Relaxed point defects in CaPbO3 (R-3)

Each is one defect in a periodic cell, named by the atoms that it adds and removes. Nearby atoms may have rearranged, and its site needn't be the most stable one. Unless it was free, the lattice is the bulk crystal's, which may come from another functional.

Ca in place of one O atom (Ca13O35Pb12, charge -1, atomic moments summing to 0.9 μB), loosely relaxed in r2SCAN:
60
Lattice="-2.8552 8.2424 -5.1193 -5.7105 6.5939 5.1193 5.7105 6.5939 5.1193" pbc="T T T"
Pb -2.997 8.17 -3.065
O -3.746 9.639 -1.378
O -0.934 4.634 -1.345
O -0.745 11.706 -1.245
Ca -2.907 11.582 -0.497
Ca 0.055 6.416 -0.413
Ca 0.213 10.118 0.142
Ca -0.017 3.224 0.333
Ca -5.624 13.217 0.312
Ca -0.079 13.308 0.373
Ca -3.034 8.281 0.454
O 0.717 7.985 1.104
O -1.972 10.173 1.146
O -4.656 15.037 1.194
O 0.925 5.085 1.309
O -1.707 6.545 1.265
O -5.091 8.078 1.294
O -4.601 11.396 1.251
O 1.285 11.72 1.288
O -2.15 13.077 1.324
O 0.765 15.15 1.276
O -2.053 3.136 1.381
O -7.562 12.927 1.421
O -1.687 16.428 1.46
Pb -2.842 4.947 2.187
Pb -5.786 9.885 2.23
Pb 2.833 4.852 2.317
Pb -2.864 14.864 2.34
Pb -5.971 16.175 2.563
Pb 0.024 6.61 2.736
Pb -2.893 11.512 2.719
Pb 0.01 9.895 2.812
Pb 2.849 11.572 2.865
Pb 0.005 16.479 2.895
O -4.06 9.938 3.634
O -1.159 5.075 3.651
O -3.758 6.352 3.691
O 1.947 6.412 3.678
O -3.655 13.29 3.711
O -1.125 14.86 3.792
O -0.69 18.295 3.769
O 2.178 13.355 3.855
O -3.723 16.252 3.881
O -0.595 8.167 4.079
O -1.258 11.254 4.094
O 1.775 10.295 4.212
Ca -2.814 8.248 4.571
Ca 2.764 8.323 4.731
Ca 0.001 13.066 4.712
Ca -2.725 18.178 4.75
Ca -2.803 14.707 5.529
Ca -0.109 9.87 5.833
O -4.592 8.013 6.038
O -2.253 9.617 6.506
O 0.894 11.787 6.52
O -1.683 12.958 6.486
O -2.038 16.644 6.514
Pb -0.034 13.184 7.995
O -0.855 14.963 8.844
O -1.152 11.613 8.929

Ca in place of one Pb atom (Ca13O36Pb11, charge -2), relaxed in r2SCAN:
60
Lattice="-2.8552 8.2424 -5.1193 -5.7105 6.5939 5.1193 5.7105 6.5939 5.1193" pbc="T T T"
O -1.579 9.888 -3.822
Ca -2.858 8.239 -2.91
O -0.919 4.674 -1.339
O -1.122 8.368 -1.263
O -3.847 9.687 -1.266
O -0.748 11.704 -1.331
Ca -0.023 6.6 -0.429
Ca -2.87 11.526 -0.422
Ca -2.86 8.244 0.309
Ca 0.021 3.283 0.427
Ca -5.743 13.179 0.421
Ca 0.003 13.216 0.432
O -2.113 3.198 1.306
O 0.948 5.2 1.335
O -1.929 10.138 1.345
O 1.149 11.413 1.308
O -7.785 12.9 1.285
O -2.123 13.059 1.34
O -4.757 15.067 1.317
O 0.792 15.126 1.29
O -1.682 6.496 1.351
O -4.964 8.098 1.353
O 0.75 8.09 1.351
O -4.546 11.439 1.35
O -1.736 16.436 1.363
Pb -2.856 4.944 2.276
Pb 2.863 4.927 2.294
Pb -5.723 9.889 2.279
Pb 0.004 9.892 2.266
Pb -2.863 14.861 2.281
Pb -0.002 6.595 2.834
Pb -2.861 11.545 2.829
Pb 2.864 11.588 2.818
Pb -5.767 16.462 2.833
Pb 0.039 16.452 2.818
O -1.169 5.056 3.773
O -3.78 6.352 3.78
O 1.915 6.357 3.771
O -0.732 8.39 3.778
O -4.02 10.001 3.769
O 1.678 10.015 3.753
O -0.941 11.306 3.771
O -3.615 13.314 3.777
O -1.206 14.939 3.785
O -3.826 16.215 3.785
O -0.739 18.263 3.752
O 2.096 13.254 3.855
Ca -2.848 8.26 4.732
Ca 2.843 8.253 4.718
Ca 0.019 13.201 4.695
Ca -2.844 18.102 4.706
Ca 0.016 9.92 5.514
Ca -2.87 14.802 5.521
O -2.031 9.776 6.489
O 0.922 11.795 6.479
O -1.681 13.069 6.469
O -1.941 16.639 6.483
Pb 0.002 13.19 7.971
O -1.168 11.657 8.918
O -0.736 14.966 8.916

Ca in place of one Pb atom (Ca13O36Pb11, charge -1, atomic moments summing to 0.8 μB), relaxed in r2SCAN:
60
Lattice="-2.8552 8.2424 -5.1193 -5.7105 6.5939 5.1193 5.7105 6.5939 5.1193" pbc="T T T"
O -1.585 9.899 -3.806
Ca -2.842 8.232 -2.901
O -0.924 4.679 -1.34
O -1.125 8.373 -1.267
O -3.849 9.671 -1.271
O -0.743 11.699 -1.328
Ca -0.01 6.597 -0.428
Ca -2.862 11.538 -0.422
Ca -2.851 8.246 0.342
Ca 0.012 3.299 0.422
Ca -5.728 13.175 0.415
Ca -0.002 13.204 0.429
O -2.116 3.184 1.316
O 0.948 5.207 1.334
O -1.682 6.487 1.338
O -4.964 8.102 1.344
O 0.746 8.095 1.347
O -1.923 10.144 1.336
O -4.539 11.43 1.343
O 1.161 11.417 1.321
O -7.776 12.895 1.302
O -2.126 13.057 1.336
O -4.773 15.079 1.326
O 0.804 15.117 1.309
O -1.737 16.423 1.355
Pb -2.859 4.946 2.276
Pb 2.857 4.937 2.296
Pb -5.715 9.888 2.28
Pb 0.001 9.893 2.264
Pb -2.866 14.851 2.274
Pb -0.002 6.597 2.833
Pb -2.859 11.545 2.828
Pb 2.868 11.556 2.818
Pb -5.749 16.475 2.845
Pb 0.01 16.467 2.812
O -1.174 5.059 3.77
O -3.786 6.348 3.782
O 1.91 6.351 3.776
O -0.736 8.39 3.773
O -4.023 10.007 3.77
O 1.681 10.009 3.761
O -0.939 11.301 3.77
O -3.605 13.321 3.774
O 2.103 13.261 3.847
O -1.205 14.948 3.781
O -3.819 16.215 3.787
O -0.739 18.263 3.757
Ca 2.841 8.246 4.713
Ca -2.851 8.257 4.713
Ca 0.001 13.199 4.7
Ca -2.848 18.109 4.697
Ca 0.006 9.917 5.516
Ca -2.87 14.806 5.529
O -2.056 9.767 6.486
O 0.926 11.797 6.47
O -1.68 13.07 6.468
O -1.931 16.656 6.473
Pb 0.001 13.189 7.968
O -1.171 11.658 8.915
O -0.735 14.967 8.914

Pb in place of one O atom (Ca12O35Pb13, charge +2), loosely relaxed in r2SCAN:
60
Lattice="-2.8552 8.2424 -5.1193 -5.7105 6.5939 5.1193 5.7105 6.5939 5.1193" pbc="T T T"
O -2.071 6.448 -3.758
Pb -3.041 8.201 -3.054
O -3.613 9.617 -1.459
O -0.915 4.739 -1.324
O -0.76 11.69 -1.251
Ca -2.905 11.588 -0.436
Ca 0.074 6.46 -0.264
Pb 0.094 9.815 -0.16
Ca -5.668 13.192 0.349
Ca -0.03 3.257 0.357
Ca -0.069 13.208 0.42
Ca -2.998 8.275 0.487
O -4.545 15.048 1.018
O -5.043 8.099 1.322
O -4.533 11.39 1.282
O 0.776 15.093 1.311
O -2.091 3.144 1.351
O 0.91 5.147 1.384
O -1.651 6.618 1.365
O 1.073 11.35 1.374
O -2.132 13.02 1.39
O -1.671 16.421 1.428
O -1.892 10.057 1.54
O 0.897 8.163 1.581
Pb -2.832 4.958 2.205
Pb -5.958 16.191 2.23
Pb 2.83 4.873 2.336
Pb -5.74 9.906 2.256
Pb -2.823 14.859 2.312
Pb -0.008 9.906 2.73
Pb 0.034 6.57 2.909
Pb -2.914 11.582 2.858
Pb 2.902 11.563 2.869
Pb 0.006 16.501 2.88
O -1.184 5.038 3.712
O -3.78 6.306 3.695
O -4.107 10.04 3.74
O 1.935 6.319 3.815
O -3.658 13.388 3.79
O 2.238 13.416 3.765
O -1.086 14.894 3.793
O -3.639 16.283 3.827
O -0.666 18.277 3.794
O -0.607 8.334 4.006
O 1.685 10.218 4.008
O -1.069 11.278 3.978
Ca -2.846 8.26 4.35
Ca 2.758 8.283 4.709
Ca 0.055 13.118 4.717
Ca -2.735 18.17 4.697
Ca -2.693 14.787 5.591
Ca -0.128 9.889 5.841
O -4.772 7.846 5.908
O -2.361 9.691 6.311
O 0.942 11.802 6.473
O -1.667 12.943 6.47
O -1.958 16.783 6.487
Pb -0.04 13.182 7.992
O -0.877 14.999 8.798
O -1.167 11.592 8.92

Pb in place of one O atom (Ca12O35Pb13, charge +4), loosely relaxed in r2SCAN:
60
Lattice="-2.8552 8.2424 -5.1193 -5.7105 6.5939 5.1193 5.7105 6.5939 5.1193" pbc="T T T"
O -2.117 6.472 -3.76
O -1.627 9.602 -3.813
Pb -3.015 8.194 -2.945
O -3.696 9.553 -1.377
O -0.972 4.598 -1.299
O -0.692 11.376 -1.333
Ca -2.931 11.553 -0.494
Ca 0.136 6.211 -0.316
Pb -0.445 9.178 -0.296
Ca -0.009 3.129 0.436
Ca -0.023 13.106 0.386
Ca -5.728 13.195 0.39
Ca -3.149 8.104 0.557
O -4.652 15.129 1.154
O -1.628 6.535 1.335
O -5.172 8.116 1.307
O 0.767 8.2 1.338
O -1.781 9.975 1.298
O -4.524 11.366 1.283
O -2.123 12.964 1.307
O 0.809 15.043 1.334
O -2.101 3.113 1.38
O 1.134 11.361 1.379
O -1.72 16.391 1.404
O 0.884 5.061 1.452
Pb -2.852 4.927 2.245
Pb -2.799 14.779 2.25
Pb 2.836 5.07 2.258
Pb -5.776 9.889 2.28
Pb -5.497 16.702 2.28
Pb 0.068 9.957 2.587
Pb -2.915 11.543 2.792
Pb -0.043 6.567 2.887
Pb 2.875 11.548 2.858
Pb -0.024 16.499 2.876
O -3.805 6.33 3.715
O -4.079 10.016 3.73
O -3.648 13.363 3.726
O -1.233 5.063 3.775
O 1.868 6.293 3.8
O -1.047 11.304 3.815
O 2.201 13.364 3.794
O -1.207 14.962 3.784
O -3.976 16.256 3.763
O -0.758 18.278 3.781
O -0.63 8.375 3.868
O 1.713 10.108 3.951
Ca -2.836 8.236 4.384
Ca 2.816 8.222 4.72
Ca -0.049 13.177 4.652
Ca -2.863 18.121 4.705
Ca -2.786 14.869 5.53
Ca 0.062 9.959 5.67
O -2.192 10 6.129
O 0.98 11.9 6.406
O -1.697 13.108 6.436
O -1.965 16.785 6.47
Pb -0.031 13.175 7.957
O -1.228 11.565 8.816
O -0.763 14.921 8.931

Pb in place of one O atom (Ca12O35Pb13, charge +6), loosely relaxed in r2SCAN:
60
Lattice="-2.8552 8.2424 -5.1193 -5.7105 6.5939 5.1193 5.7105 6.5939 5.1193" pbc="T T T"
O -1.7 9.54 -3.907
O -2.138 6.43 -3.768
Pb -3.059 8.145 -2.987
O -3.683 9.491 -1.414
O -0.813 11.304 -1.393
O -0.886 4.639 -1.328
Ca -3.012 11.479 -0.479
Ca 0.028 6.412 -0.321
Pb 0.097 9.999 0.027
Ca -0.078 13.248 0.334
Ca -0.003 3.191 0.394
Ca -5.71 13.146 0.424
Ca -3.04 8.161 0.524
O 0.707 8.329 1.218
O -1.685 9.959 1.225
O -4.656 15.063 1.184
O -5.083 8.088 1.31
O -4.523 11.322 1.288
O -2.127 12.899 1.309
O 0.787 15.058 1.303
O -2.101 3.109 1.366
O 0.905 5.15 1.358
O -1.644 6.545 1.412
O 0.981 11.375 1.368
O -1.72 16.361 1.405
Pb -2.76 14.728 2.208
Pb -5.634 16.578 2.219
Pb -2.861 4.9 2.258
Pb -5.768 9.844 2.256
Pb -0.038 9.887 2.818
Pb -2.987 11.569 2.845
Pb -0.048 6.477 2.9
Pb 2.932 11.52 2.89
Pb -0.007 16.472 2.864
O 1.896 6.323 3.715
O -4.042 9.947 3.684
O -3.696 13.417 3.708
O -4.034 16.346 3.744
O -1.237 5.018 3.797
O -3.861 6.21 3.782
O 2.284 13.332 3.802
O -1.209 14.937 3.77
O -0.687 18.224 3.805
O -1.13 11.3 3.901
O -0.618 8.253 3.976
O 1.682 10.162 3.993
Ca -2.876 8.14 4.327
Ca 2.816 8.266 4.703
Ca 0.028 13.163 4.652
Ca -2.742 18.22 4.674
Ca -2.743 14.819 5.518
Ca 0.009 9.939 5.835
O -2.268 9.912 6.142
O 0.974 11.863 6.437
O -1.636 13.093 6.392
O -2.019 16.775 6.481
Pb -2.852 11.668 7.273
Pb -0.027 13.163 7.955
O -1.279 11.517 8.773
O -0.772 14.923 8.901

Pb in place of one O atom (Ca12O35Pb13, charge -2), loosely relaxed in r2SCAN:
60
Lattice="-2.8552 8.2424 -5.1193 -5.7105 6.5939 5.1193 5.7105 6.5939 5.1193" pbc="T T T"
Pb -2.905 8.276 -2.904
O -0.979 4.615 -1.241
O -3.943 9.77 -1.123
O -0.688 11.625 -1.08
Ca -2.914 11.61 -0.345
Ca 0.209 6.19 -0.207
Pb -0.121 9.423 -0.236
Ca -0.049 3.077 0.342
Ca -5.728 13.326 0.256
Ca -3.116 8.218 0.47
Ca -0.001 13.268 0.495
O -4.437 15.076 0.99
O -2.111 3.158 1.332
O -1.632 6.566 1.291
O 1.008 7.687 1.338
O -5.162 8.126 1.32
O 0.812 15.201 1.34
O -2.284 10.062 1.429
O -4.679 11.611 1.359
O -7.568 12.95 1.434
O -2.095 13.08 1.398
O 0.894 4.837 1.527
O 1.328 11.815 1.482
O -1.707 16.46 1.481
Pb -2.846 4.963 2.136
Pb -5.868 16.33 2.098
Pb -5.784 9.982 2.228
Pb 2.853 4.83 2.425
Pb -2.843 14.879 2.377
Pb 0.119 10.021 2.463
Pb -2.918 11.587 2.787
Pb 0.042 6.543 2.873
Pb 2.901 11.664 2.921
Pb -0.016 16.537 2.917
O -3.685 6.443 3.519
O -1.194 5.029 3.69
O 4.789 8.367 3.678
O -4.183 10.135 3.747
O -0.803 18.365 3.732
O 1.942 6.288 3.841
O -3.626 13.345 3.797
O -1.145 14.886 3.798
O -0.509 8.323 3.898
O -1.085 11.246 3.889
O 1.717 10.19 4.004
O 2.114 13.322 3.976
O -3.723 16.193 4.035
Ca -2.755 8.432 4.177
Ca 2.736 8.273 4.72
Ca -0.021 13.093 4.694
Ca -2.814 18.153 4.846
O -4.428 7.928 5.619
Ca -0.018 9.901 5.635
Ca -2.681 14.739 5.624
O -2.174 9.833 6.26
O 0.891 11.813 6.457
O -1.686 12.901 6.505
O -2.008 16.692 6.536
Pb -0.035 13.199 7.992
O -1.125 11.63 8.972

Pb in place of one O atom (Ca12O35Pb13, charge +3, atomic moments summing to 0.8 μB), loosely relaxed in r2SCAN:
60
Lattice="-2.8552 8.2424 -5.1193 -5.7105 6.5939 5.1193 5.7105 6.5939 5.1193" pbc="T T T"
Pb -2.909 8.229 -2.925
O -0.761 11.515 -1.474
O -0.922 4.673 -1.33
O -3.756 9.605 -1.296
Ca -2.949 11.572 -0.453
Ca 0.069 6.374 -0.31
Pb -0.224 9.54 -0.152
Ca -0.019 3.229 0.392
Ca 0.014 13.148 0.401
Ca -5.784 13.172 0.379
Ca -3.078 8.15 0.485
O 0.897 11.064 1.106
O -4.664 15.047 1.141
O -5.087 8.106 1.342
O -4.553 11.416 1.303
O 3.482 12.922 1.283
O -2.091 12.963 1.338
O 0.868 15.051 1.347
O -2.105 3.132 1.352
O 0.905 5.138 1.383
O -1.654 6.554 1.37
O -1.669 16.356 1.384
O 0.787 8.14 1.459
O -1.887 9.965 1.457
Pb -2.855 4.928 2.239
Pb -2.802 14.788 2.247
Pb -5.6 16.62 2.217
Pb 2.839 5.01 2.267
Pb -5.753 9.894 2.261
Pb -0.002 9.885 2.707
Pb -2.917 11.557 2.823
Pb -0.012 6.538 2.895
Pb 2.906 11.533 2.862
Pb 0.008 16.472 2.871
O -3.907 16.297 3.613
O -3.815 6.298 3.732
O -4.085 10.036 3.733
O -3.656 13.377 3.75
O -1.232 5.049 3.769
O 1.895 6.273 3.819
O 2.148 13.284 3.799
O -1.214 14.954 3.803
O -0.753 18.257 3.756
O 1.717 10.12 3.939
O -1.03 11.322 3.87
O -0.61 8.309 3.984
Ca -2.857 8.238 4.319
Ca 2.83 8.21 4.727
Ca -0.027 13.184 4.697
Ca -2.838 18.081 4.65
Ca -2.796 14.81 5.554
Ca 0.068 9.931 5.757
O -2.158 9.955 6.149
O -4.458 8.042 6.172
O 0.958 11.873 6.441
O -1.687 13.085 6.466
O -1.995 16.728 6.492
Pb -0.035 13.176 7.984
O -1.207 11.566 8.844
O -0.779 14.959 8.899

Pb in place of one O atom (Ca12O35Pb13, charge +1, atomic moments summing to 0.9 μB), loosely relaxed in r2SCAN:
60
Lattice="-2.8552 8.2424 -5.1193 -5.7105 6.5939 5.1193 5.7105 6.5939 5.1193" pbc="T T T"
O -2.085 6.345 -3.779
Pb -2.942 8.248 -2.988
O -0.924 4.723 -1.315
O -3.734 9.68 -1.298
O -0.764 11.721 -1.231
Ca -2.908 11.611 -0.389
Ca 0.059 6.449 -0.263
Pb 0.034 9.779 -0.231
Ca -0.025 3.256 0.347
Ca -5.706 13.206 0.336
Ca -3.018 8.248 0.462
Ca -0.026 13.225 0.452
O -4.511 15.039 0.992
O -2.087 3.155 1.344
O -5.043 8.106 1.345
O 1.041 11.296 1.323
O -4.557 11.444 1.311
O 0.824 15.115 1.34
O 0.921 5.141 1.387
O -1.65 6.612 1.373
O -2.103 13.027 1.411
O -1.666 16.421 1.442
O 0.87 8.134 1.547
O -1.924 10.043 1.54
Pb -2.84 4.949 2.196
Pb -5.927 16.241 2.151
Pb 2.844 4.879 2.348
Pb -5.75 9.922 2.251
Pb -2.825 14.863 2.327
Pb -0.008 9.893 2.687
Pb 0.037 6.557 2.91
Pb -2.911 11.59 2.861
Pb 2.886 11.562 2.869
Pb 0.018 16.491 2.904
O -1.185 5.032 3.713
O -3.758 6.313 3.667
O -4.111 10.063 3.729
O 1.939 6.326 3.825
O 2.175 13.317 3.843
O -3.672 13.38 3.797
O -1.116 14.885 3.806
O -0.698 18.287 3.776
O -1.048 11.278 3.949
O -3.645 16.253 3.865
O -0.594 8.333 3.985
O 1.681 10.166 3.978
Ca -2.839 8.287 4.284
Ca 2.779 8.272 4.737
Ca 0.031 13.124 4.733
Ca -2.751 18.143 4.706
Ca -2.722 14.776 5.598
O -4.638 7.931 5.772
Ca -0.079 9.891 5.798
O -2.291 9.76 6.278
O 0.925 11.805 6.481
O -1.671 12.96 6.489
O -1.975 16.734 6.503
Pb -0.034 13.192 8.01
O -0.881 15 8.801
O -1.158 11.6 8.933

Pb in place of one O atom (Ca12O35Pb13, charge +5, atomic moments summing to 0.8 μB), relaxed in r2SCAN:
60
Lattice="-2.8552 8.2424 -5.1193 -5.7105 6.5939 5.1193 5.7105 6.5939 5.1193" pbc="T T T"
O -1.702 9.553 -3.907
O -2.167 6.424 -3.781
Pb -3.055 8.163 -2.986
O -3.677 9.518 -1.41
O -0.78 11.458 -1.439
O -0.894 4.656 -1.323
Ca -2.985 11.52 -0.486
Ca 0.055 6.4 -0.315
Pb -0.043 9.764 -0.077
Ca -0.062 13.176 0.347
Ca 0 3.201 0.403
Ca -5.729 13.159 0.404
Ca -3.051 8.161 0.512
O 0.952 11.204 1.227
O -4.676 15.068 1.177
O -5.089 8.094 1.315
O -1.771 9.971 1.319
O -4.528 11.349 1.284
O -2.133 12.937 1.315
O 0.78 15.037 1.314
O -2.095 3.109 1.371
O 0.904 5.145 1.369
O -1.651 6.549 1.385
O 0.752 8.232 1.353
O -1.708 16.369 1.401
Pb 2.844 5.038 2.213
Pb -2.785 14.765 2.235
Pb -5.63 16.591 2.245
Pb -2.855 4.915 2.25
Pb -5.751 9.861 2.266
Pb -0.011 9.896 2.763
Pb -2.955 11.566 2.828
Pb -0.032 6.516 2.887
Pb 2.932 11.522 2.883
Pb -0.014 16.481 2.867
O -4.048 9.977 3.703
O -3.672 13.404 3.729
O -3.931 16.341 3.684
O -1.234 5.043 3.782
O -3.842 6.252 3.763
O 1.894 6.307 3.756
O 2.233 13.332 3.775
O -1.199 14.946 3.787
O -0.71 18.242 3.796
O -1.089 11.31 3.882
O -0.611 8.289 3.975
O 1.7 10.163 3.977
Ca -2.856 8.175 4.343
Ca 2.814 8.245 4.711
Ca 0.006 13.167 4.673
Ca -2.788 18.169 4.676
Ca -2.75 14.818 5.546
Ca 0.012 9.938 5.802
O -2.255 9.907 6.141
O 0.973 11.863 6.435
O -1.657 13.073 6.421
O -1.995 16.773 6.49
Pb -0.03 13.167 7.964
O -1.241 11.547 8.806
O -0.771 14.939 8.904

Pb in place of one O atom (Ca12O35Pb13, charge -1, atomic moments summing to 0.9 μB), loosely relaxed in r2SCAN:
60
Lattice="-2.8552 8.2424 -5.1193 -5.7105 6.5939 5.1193 5.7105 6.5939 5.1193" pbc="T T T"
Pb -2.863 8.268 -2.87
O -0.96 4.695 -1.293
O -0.776 11.748 -1.185
O -3.909 9.746 -1.109
Ca -2.936 11.617 -0.319
Ca 0.09 6.378 -0.236
Pb 0.016 9.792 -0.236
Ca -0.018 3.181 0.342
Ca -5.756 13.266 0.299
Ca -3.07 8.216 0.428
Ca 0.022 13.257 0.476
O -4.464 15.016 0.997
O 1.151 11.39 1.209
O -2.078 3.155 1.342
O -1.663 6.595 1.344
O -7.767 12.902 1.343
O 0.915 5.023 1.426
O 0.906 7.913 1.436
O -5.066 8.113 1.368
O -4.636 11.576 1.367
O -2.064 13.046 1.426
O 0.879 15.152 1.365
O -2.158 10.044 1.5
O -1.654 16.424 1.455
Pb -5.857 16.306 2.094
Pb -2.843 4.946 2.164
Pb -5.756 9.962 2.243
Pb -2.819 14.862 2.348
Pb 2.856 4.877 2.371
Pb -0.007 9.883 2.605
Pb 2.862 11.564 2.848
Pb 0.052 6.527 2.897
Pb -2.921 11.601 2.854
Pb 0.018 16.497 2.919
O -3.722 6.357 3.607
O -1.188 5.02 3.704
O -4.153 10.106 3.742
O -0.739 18.323 3.739
O 1.962 6.326 3.833
O -3.669 13.375 3.81
O -1.132 14.875 3.806
O 2.075 13.238 3.886
O -3.637 16.23 3.906
O -0.555 8.271 4
O 1.723 10.147 3.985
O -1.096 11.276 3.962
Ca -2.813 8.358 4.186
Ca 2.792 8.266 4.748
Ca -0.021 13.11 4.746
Ca -2.761 18.138 4.728
Ca -2.736 14.762 5.601
O -4.48 7.956 5.671
Ca -0.02 9.888 5.719
O -2.198 9.834 6.257
O 0.898 11.801 6.486
O -1.681 12.974 6.513
O -1.97 16.689 6.501
Pb -0.03 13.206 8.021
O -0.887 14.996 8.811
O -1.138 11.617 8.946

Pb in place of one Ca atom (Ca11O36Pb13, charge +2), loosely relaxed in r2SCAN:
60
Lattice="-2.8552 8.2424 -5.1193 -5.7105 6.5939 5.1193 5.7105 6.5939 5.1193" pbc="T T T"
O -1.668 9.781 -3.756
O -2.115 6.433 -3.744
Pb -2.854 8.241 -2.905
O -0.933 4.694 -1.317
O -1.244 8.357 -1.278
O -3.765 9.585 -1.277
O -0.755 11.683 -1.332
Ca -2.879 11.585 -0.457
Ca 0.033 6.596 -0.43
Ca 0.023 3.308 0.423
Pb -2.857 8.246 0.351
Ca -5.717 13.188 0.422
Ca -0.008 13.194 0.423
O 0.906 5.236 1.348
O -1.773 6.599 1.28
O -4.825 8.114 1.273
O 0.736 8.108 1.337
O -1.966 10.012 1.267
O -4.527 11.42 1.322
O -2.133 13.008 1.329
O -1.679 16.351 1.334
O -2.081 3.154 1.381
O 1.179 11.446 1.383
O -4.802 15.085 1.374
O 0.933 15.106 1.361
Pb -2.877 4.934 2.277
Pb 2.852 4.959 2.283
Pb -5.698 9.904 2.277
Pb 0.021 9.881 2.281
Pb -2.863 14.827 2.281
Pb -2.89 11.545 2.832
Pb -5.701 16.517 2.849
Pb 0.03 6.627 2.852
Pb 2.872 11.52 2.867
Pb -0.03 16.478 2.852
O -1.196 5.108 3.721
O -0.965 11.252 3.711
O -3.798 6.328 3.775
O 1.94 6.352 3.781
O -0.741 8.389 3.77
O -4.036 10.003 3.762
O 1.678 10.019 3.808
O -3.579 13.331 3.787
O 2.138 13.381 3.844
O -1.175 14.935 3.782
O -3.806 16.225 3.794
O -0.728 18.263 3.798
Ca -2.857 8.238 4.689
Ca 2.881 8.255 4.698
Ca -0.032 13.142 4.675
Ca -2.858 18.121 4.712
Ca -2.846 14.835 5.545
Ca -0.014 9.87 5.551
O -2.145 9.773 6.444
O 0.935 11.787 6.45
O -1.636 13.086 6.46
O -1.899 16.727 6.47
Pb 0.003 13.144 7.969
O -0.698 14.966 8.845
O -1.186 11.635 8.909
